Relaxed structures from a DFT study of one CO molecule in hydrogenated amorphous silicon nitride (SiN:H) with 20% H (modelled as Si44N62H26)

They can include metastable forms, forms that only their symmetry keeps from distorting, and reference structures, such as a clean host or a free molecule. Many lattices were held, and may come from another functional. Learned potentials proposed many of the starting structures, and made any amorphous part.

A cell of the film with one added CO (1 C, 26 H, 62 N, 1 O and 44 Si atoms), relaxed in r2SCAN+rVV10:
134
Lattice="11.0636 -0.2972 -0.3035 -0.2843 11.68 0.162 -0.305 0.1654 11.3436" pbc="T T T"
N 9.321 0.935 0.156
Si 2.901 8.107 0.366
N 4.581 8.74 0.374
N 6.274 4.753 0.585
N 1.002 0.416 0.697
N 1.379 5.251 0.72
N 6.446 0.126 0.799
Si 4.846 1.01 0.903
N 10.367 3.441 0.966
Si 0.943 3.637 0.979
Si 1.71 10.716 1.001
Si 6.742 3.112 1.117
H 9.907 4.335 1.078
H 5.509 5.129 1.152
Si 10.493 8.132 1.21
H 9.139 8.667 1.408
Si 9.565 2.051 1.459
N 3.31 11.533 1.461
H 7.057 9.119 1.661
H 8.966 10.582 1.826
N 5.48 2.29 2.044
N 2.334 7.47 1.971
N 0.535 9.694 1.983
N 1.921 2.728 2.112
N 8.152 2.766 2.118
Si 1.132 6.197 2.148
N 10.619 6.652 2.081
Si 4.92 8.777 2.102
Si 1.174 1.175 2.288
N 6.438 9.429 2.426
H 7.688 5.407 2.517
Si 6.778 11.124 2.463
N 8.441 11.135 2.503
N 10.673 1.242 2.571
H 4.947 7.367 2.576
Si 3.251 11.214 3.143
H 3.74 4.3 3.2
N 3.692 9.514 3.177
N 8.364 5.233 3.266
H 7.813 8.21 3.254
Si 2.39 3.73 3.43
Si 9.488 6.511 3.428
Si 9.805 0.113 3.48
N 1.255 5.065 3.502
N 1.572 11.568 3.475
Si 2.633 8.186 3.566
Si 0.583 10.152 3.626
Si 5.81 1.751 3.689
Si 8.451 3.564 3.698
N 6.729 0.264 3.773
N 4.257 0.768 3.838
N 8.669 7.967 3.763
N 10.276 10.357 4.14
H 3.264 7.168 4.428
N 1.228 8.774 4.433
N 7.19 2.811 4.581
N 10.007 3.477 4.58
N 10.533 6.246 4.758
Si 9.124 9.235 4.803
N 9.203 0.796 4.938
N 2.348 2.766 4.867
Si 0.205 5.023 4.923
Si 3.549 1.546 5.125
Si 7.663 0.001 5.226
H 6.889 9.426 5.231
H 4.836 3.495 5.275
N 5 2.49 5.369
N 7.716 9.996 5.412
Si 9.959 2.16 5.739
Si 0.295 7.928 5.656
N 10.115 8.612 6.05
Si 6.594 2.367 6.157
N 1.237 4.857 6.304
Si 1.816 3.266 6.442
N 3.269 0.644 6.544
H -0.108 11.563 6.462
N 6.839 0.641 6.641
H 2.54 11.408 6.694
H 9.003 2.463 6.839
O 7.613 6.291 6.823
H 1.805 10.001 6.839
N 0.448 2.302 6.869
N 1.362 7.521 6.886
H 6.782 3.315 7.256
C 8.613 6.049 7.307
N 3.246 3.198 7.468
Si 10.142 9.581 7.476
N -0.264 11.444 7.463
Si 1.541 5.989 7.56
H 7.842 9.218 7.615
Si 1.682 8.908 7.817
Si 3.509 1.521 7.978
N 3.246 5.996 8.036
Si 0.535 1.157 8.178
N 8.589 9.535 8.226
H 4.708 9.749 8.232
Si 6.301 0.073 8.319
N 5.146 1.401 8.632
Si 3.684 4.445 8.586
N 3.153 8.733 8.638
H 9.497 1.097 8.748
N 0.297 9.196 8.784
N 5.409 10.112 8.882
N 2.11 1.348 9.017
N 0.674 5.748 9.046
H -0.309 6.008 9.045
N 10.452 1.122 9.12
N 5.273 4.264 9.236
Si 3.63 7.184 9.223
H 3.122 9.442 9.383
N 7.58 0.041 9.52
N 5.273 7.162 9.785
Si 8.202 10.167 9.764
Si 5.325 2.631 9.894
H 7.433 5.677 9.914
N 2.693 4.23 9.955
H 0.116 2.895 10.223
Si 5.997 5.55 10.234
Si 2.376 2.559 10.312
Si 5.515 8.893 10.312
Si 0.02 9.425 10.417
N 9.814 10.362 10.442
Si 1.689 5.547 10.46
N 2.614 6.982 10.602
Si 10.382 0.36 10.697
H 10.546 6.849 10.706
N 7.164 9.145 10.741
N 3.97 2.133 10.921
N 6.714 2.517 10.876
N 10.355 7.822 10.911
Si 7.375 0.911 11.017
N 0.838 2.898 10.951
H 7.662 8.326 11.092
N 1.628 9.69 11.13

A cell of the film with one added CO (1 C, 26 H, 62 N, 1 O and 44 Si atoms), relaxed in r2SCAN+rVV10:
134
Lattice="11.0636 -0.2972 -0.3035 -0.2843 11.68 0.162 -0.305 0.1654 11.3436" pbc="T T T"
N 9.348 0.931 0.169
Si 2.931 8.083 0.391
N 4.607 8.72 0.4
N 6.278 4.73 0.627
N 1.034 0.389 0.716
N 1.402 5.227 0.735
N 6.465 0.106 0.816
Si 4.861 0.989 0.925
N 10.401 3.43 1.036
Si 0.966 3.614 1.006
Si 1.735 10.688 1.022
Si 6.758 3.088 1.147
H 9.921 4.319 1.072
H 5.513 5.096 1.2
Si 10.515 8.111 1.238
H 9.164 8.649 1.44
Si 9.589 2.032 1.485
N 3.335 11.503 1.483
H 7.082 9.094 1.684
H 8.986 10.565 1.825
N 2.36 7.442 1.992
N 0.564 9.668 2.005
N 5.495 2.264 2.069
N 1.948 2.701 2.129
N 8.17 2.739 2.141
N 10.643 6.626 2.101
Si 4.946 8.751 2.128
Si 1.156 6.17 2.169
Si 1.2 1.146 2.307
N 6.463 9.406 2.448
H 7.714 5.378 2.538
Si 6.8 11.101 2.478
N 8.463 11.114 2.507
N 10.699 1.211 2.589
H 4.976 7.341 2.598
H 3.77 4.269 3.217
N 3.717 9.485 3.201
Si 3.274 11.183 3.166
N 8.388 5.205 3.289
H 7.838 8.179 3.272
Si 2.419 3.702 3.448
Si 9.827 0.08 3.491
N 1.288 5.039 3.525
Si 9.513 6.481 3.453
N 1.597 11.542 3.499
Si 2.656 8.158 3.589
Si 0.608 10.125 3.648
Si 5.832 1.721 3.711
Si 8.476 3.538 3.721
N 6.754 0.236 3.792
N 8.692 7.936 3.784
N 4.282 0.735 3.86
N 10.295 10.324 4.154
H 3.287 7.139 4.45
N 1.254 8.748 4.455
N 7.217 2.783 4.604
N 10.035 3.448 4.601
N 10.567 6.217 4.774
Si 9.146 9.203 4.825
N 9.226 0.762 4.948
N 2.375 2.737 4.884
Si 0.233 4.994 4.946
Si 3.573 1.516 5.145
Si 7.686 -0.03 5.245
H 4.866 3.465 5.286
H 6.912 9.395 5.258
N 5.026 2.459 5.382
N 7.739 9.967 5.43
Si 9.985 2.121 5.749
Si 0.317 7.9 5.676
N 10.139 8.583 6.071
Si 6.617 2.334 6.176
N 1.266 4.827 6.334
Si 1.843 3.233 6.459
H -0.079 11.517 6.479
N 3.295 0.615 6.565
N 6.859 0.611 6.662
H 2.575 11.375 6.713
H 9.022 2.405 6.846
N 0.474 2.268 6.879
N 1.389 7.499 6.905
H 1.825 9.982 6.866
H 6.786 3.279 7.281
O 8.727 5.593 7.364
N 3.276 3.164 7.48
Si 10.16 9.547 7.497
N -0.241 11.408 7.48
Si 1.582 5.97 7.575
H 7.868 9.145 7.667
Si 1.705 8.886 7.838
Si 3.531 1.491 8.001
N 3.291 5.974 8.042
C 8.861 4.71 8.072
Si 0.551 1.126 8.191
Si 6.324 0.05 8.345
N 8.612 9.508 8.256
H 4.729 9.728 8.26
Si 3.699 4.418 8.596
N 5.165 1.375 8.664
N 3.174 8.707 8.659
H 9.514 1.067 8.756
N 0.314 9.156 8.808
N 5.429 10.091 8.91
N 2.126 1.316 9.033
N 10.47 1.095 9.124
N 0.689 5.794 9.07
H -0.071 6.472 9.118
Si 3.662 7.16 9.24
N 5.272 4.246 9.282
H 3.145 9.414 9.407
N 7.603 0.022 9.543
N 5.3 7.145 9.809
Si 8.23 10.15 9.79
Si 5.333 2.609 9.925
N 2.647 4.196 9.922
H 7.44 5.659 9.98
H 0.148 2.99 10.226
Si 2.371 2.526 10.325
Si 6.004 5.531 10.28
Si 5.541 8.876 10.339
Si 0.039 9.406 10.443
Si 1.709 5.541 10.475
N 9.843 10.35 10.467
N 2.658 6.954 10.63
Si 10.416 0.36 10.71
H 10.549 6.822 10.759
N 7.19 9.128 10.767
N 3.969 2.122 10.949
N 6.722 2.498 10.904
N 10.37 7.803 10.936
Si 7.399 0.897 11.038
N 0.827 2.855 10.981
H 7.686 8.306 11.113
N 1.653 9.661 11.149

A cell of the film with one added CO (1 C, 26 H, 62 N, 1 O and 44 Si atoms), relaxed in r2SCAN+rVV10:
134
Lattice="11.0636 -0.2972 -0.3035 -0.2843 11.68 0.162 -0.305 0.1654 11.3436" pbc="T T T"
N 9.329 0.892 0.16
Si 2.912 8.107 0.371
N 4.586 8.754 0.381
N 6.153 4.604 0.5
N 1.004 0.421 0.702
N 1.402 5.246 0.736
N 6.455 0.117 0.798
Si 4.859 1.002 0.899
N 10.373 3.411 0.907
Si 0.961 3.629 0.974
H 5.279 4.832 0.981
Si 1.724 10.726 0.999
Si 6.75 3.054 1.099
H 9.949 4.308 1.104
Si 10.528 8.152 1.221
Si 9.574 2.028 1.439
H 9.182 8.699 1.432
N 3.307 11.552 1.468
O 7.058 6.992 1.58
H 7.012 9.137 1.739
H 8.954 10.576 1.839
N 5.491 2.267 2.044
N 2.349 7.477 1.978
N 0.573 9.709 1.995
N 1.922 2.727 2.124
N 8.165 2.737 2.108
N 10.663 6.676 2.09
Si 4.864 8.879 2.115
H 8.239 5.151 2.195
Si 1.16 6.198 2.16
Si 1.168 1.181 2.297
C 6.411 6.378 2.313
N 6.39 9.477 2.484
N 8.438 11.129 2.522
Si 6.776 11.151 2.483
N 10.666 1.241 2.573
H 4.797 7.492 2.627
H 3.747 4.293 3.202
N 8.565 5.147 3.156
H 7.894 8.214 3.234
N 3.645 9.576 3.196
Si 3.228 11.264 3.158
Si 2.397 3.726 3.44
Si 9.555 6.51 3.434
Si 9.81 0.107 3.49
N 1.26 5.06 3.512
N 1.561 11.599 3.502
Si 2.64 8.205 3.573
Si 0.598 10.161 3.642
Si 5.819 1.764 3.699
Si 8.507 3.514 3.705
N 6.737 0.283 3.795
N 4.26 0.8 3.842
N 8.697 7.939 3.797
N 10.28 10.349 4.143
H 3.291 7.199 4.435
N 1.232 8.776 4.446
N 7.215 2.823 4.585
N 10.041 3.439 4.621
N 10.558 6.236 4.785
Si 9.141 9.225 4.823
N 2.36 2.77 4.882
Si 0.218 5.007 4.942
N 9.218 0.783 4.955
Si 3.567 1.563 5.142
Si 7.676 -0.009 5.236
H 6.899 9.423 5.194
H 4.868 3.508 5.286
N 5.026 2.501 5.381
N 7.723 9.985 5.412
Si 0.313 7.924 5.673
Si 9.984 2.129 5.775
N 10.136 8.609 6.066
Si 6.623 2.366 6.163
N 1.253 4.847 6.322
N 3.291 0.64 6.546
Si 1.829 3.257 6.458
H -0.084 11.55 6.49
N 6.856 0.636 6.645
H 2.58 11.397 6.683
N 0.474 2.283 6.896
H 9.027 2.421 6.875
N 1.386 7.515 6.897
H 1.823 10 6.853
H 6.825 3.311 7.262
N 3.258 3.184 7.476
Si 10.16 9.566 7.492
N -0.247 11.432 7.49
Si 1.565 5.982 7.567
H 7.866 9.171 7.623
Si 1.704 8.903 7.826
Si 3.531 1.506 7.986
N 3.269 5.991 8.036
Si 0.564 1.142 8.203
N 8.605 9.511 8.23
H 4.735 9.726 8.23
Si 6.321 0.057 8.314
N 5.168 1.383 8.629
Si 3.715 4.438 8.575
N 3.175 8.726 8.644
H 9.526 1.124 8.77
N 0.317 9.176 8.793
N 5.432 10.094 8.881
N 2.139 1.335 9.032
N 10.479 1.114 9.145
N 0.701 5.731 9.056
H -0.264 6.05 9.089
N 5.316 4.241 9.177
Si 3.645 7.176 9.23
H 3.155 9.44 9.385
N 7.603 0.02 9.508
N 5.284 7.145 9.797
Si 8.214 10.144 9.762
Si 5.363 2.62 9.879
N 2.754 4.24 9.969
H 7.446 5.664 9.985
H 0.136 2.803 10.248
Si 5.995 5.516 10.215
Si 2.418 2.564 10.311
Si 5.534 8.884 10.325
Si 0.041 9.411 10.423
N 9.829 10.338 10.441
Si 1.717 5.533 10.472
N 2.626 6.981 10.609
Si 10.386 0.326 10.706
H 10.597 6.841 10.76
N 7.176 9.15 10.753
N 4.007 2.127 10.913
N 6.753 2.478 10.854
N 0.89 2.92 10.938
N 10.378 7.815 10.928
Si 7.388 0.874 11.006
N 1.643 9.693 11.133
H 7.659 8.366 11.189

A cell of the film with one added CO (1 C, 26 H, 62 N, 1 O and 44 Si atoms), relaxed in r2SCAN+rVV10:
134
Lattice="11.0636 -0.2972 -0.3035 -0.2843 11.68 0.162 -0.305 0.1654 11.3436" pbc="T T T"
H 7.95 8.38 0.024
N 9.328 0.984 0.161
O 8.735 5.952 0.308
Si 2.906 8.091 0.386
N 4.595 8.713 0.396
N 6.181 4.709 0.525
N 1.026 0.402 0.733
N 1.401 5.213 0.748
N 6.448 0.133 0.807
H 9.913 4.254 0.791
Si 4.837 1.008 0.926
Si 0.968 3.607 1.033
C 7.927 6.416 0.978
Si 1.748 10.718 1.029
Si 6.713 3.111 1.122
H 5.474 5.156 1.113
N 10.425 3.462 1.158
Si 10.604 8.108 1.267
H 9.23 8.638 1.398
Si 9.571 2.059 1.499
N 3.328 11.518 1.502
H 7.084 9.075 1.75
H 8.976 10.605 1.798
N 2.354 7.447 1.994
N 0.608 9.686 2.027
N 5.467 2.286 2.063
N 1.945 2.698 2.142
N 8.138 2.792 2.115
Si 4.929 8.758 2.125
Si 1.151 6.167 2.175
N 10.669 6.651 2.175
Si 1.185 1.154 2.328
N 6.435 9.43 2.463
Si 6.782 11.123 2.464
N 8.447 11.131 2.492
N 10.68 1.222 2.593
H 4.97 7.351 2.607
H 3.772 4.264 3.225
N 3.702 9.495 3.205
Si 3.267 11.196 3.184
H 7.834 8.197 3.258
N 8.313 5.262 3.42
H 7.367 5.632 3.373
Si 9.803 0.092 3.488
Si 2.415 3.711 3.458
N 1.301 5.054 3.542
Si 9.501 6.505 3.49
N 1.59 11.567 3.532
Si 2.641 8.168 3.592
Si 5.811 1.743 3.705
Si 8.443 3.563 3.71
Si 0.609 10.147 3.672
N 6.74 0.261 3.776
N 8.669 7.956 3.797
N 4.274 0.753 3.871
N 10.275 10.338 4.149
H 3.272 7.151 4.456
N 1.247 8.767 4.476
N 7.18 2.81 4.59
N 10.023 3.46 4.557
N 10.556 6.23 4.806
Si 9.127 9.225 4.832
N 9.196 0.784 4.939
N 2.354 2.743 4.883
Si 0.221 5.008 4.943
Si 7.659 -0.006 5.236
Si 3.553 1.526 5.153
H 6.89 9.423 5.23
H 4.819 3.484 5.315
N 4.997 2.48 5.4
N 7.716 9.991 5.427
Si 9.954 2.152 5.726
Si 0.303 7.919 5.689
N 10.116 8.6 6.077
Si 6.594 2.361 6.174
N 1.233 4.832 6.34
Si 1.801 3.236 6.449
H -0.118 11.538 6.464
N 3.259 0.609 6.558
N 6.833 0.635 6.652
H 2.548 11.365 6.692
H 8.994 2.47 6.817
N 0.433 2.277 6.858
N 1.356 7.513 6.928
H 1.79 9.993 6.87
H 6.787 3.309 7.273
N 3.214 3.149 7.474
Si 10.137 9.572 7.499
N -0.279 11.427 7.465
Si 1.522 5.977 7.587
H 7.84 9.178 7.673
Si 1.678 8.904 7.85
Si 3.48 1.48 7.997
N 3.231 5.971 8.047
Si 0.504 1.145 8.176
H 4.749 9.714 8.23
Si 6.296 0.063 8.334
N 8.592 9.525 8.262
Si 3.604 4.403 8.586
H 9.468 1.032 8.741
N 5.112 1.36 8.659
N 3.157 8.72 8.65
N 0.289 9.194 8.817
N 5.431 10.087 8.893
N 2.075 1.313 9.032
N 10.424 1.126 9.1
N 0.62 5.797 9.077
H -0.138 6.475 9.136
N 5.175 4.208 9.228
Si 3.627 7.166 9.228
H 3.161 9.436 9.388
N 7.584 0.068 9.522
H 7.326 5.517 9.73
N 5.272 7.146 9.774
Si 8.216 10.201 9.784
Si 5.271 2.598 9.909
N 2.557 4.193 9.916
H 0.15 3.134 10.224
Si 5.927 5.494 10.164
Si 2.313 2.52 10.327
Si 5.527 8.878 10.333
Si 1.652 5.571 10.478
Si 0.054 9.468 10.454
N 9.827 10.4 10.46
N 2.631 6.964 10.621
H 9.95 7.129 10.598
Si 10.416 0.427 10.706
N 7.16 9.199 10.761
N 3.917 2.121 10.946
N 6.674 2.516 10.879
Si 7.378 0.929 11.023
N 0.754 2.829 10.994
N 1.665 9.708 11.15
N -0.45 8.083 11.295
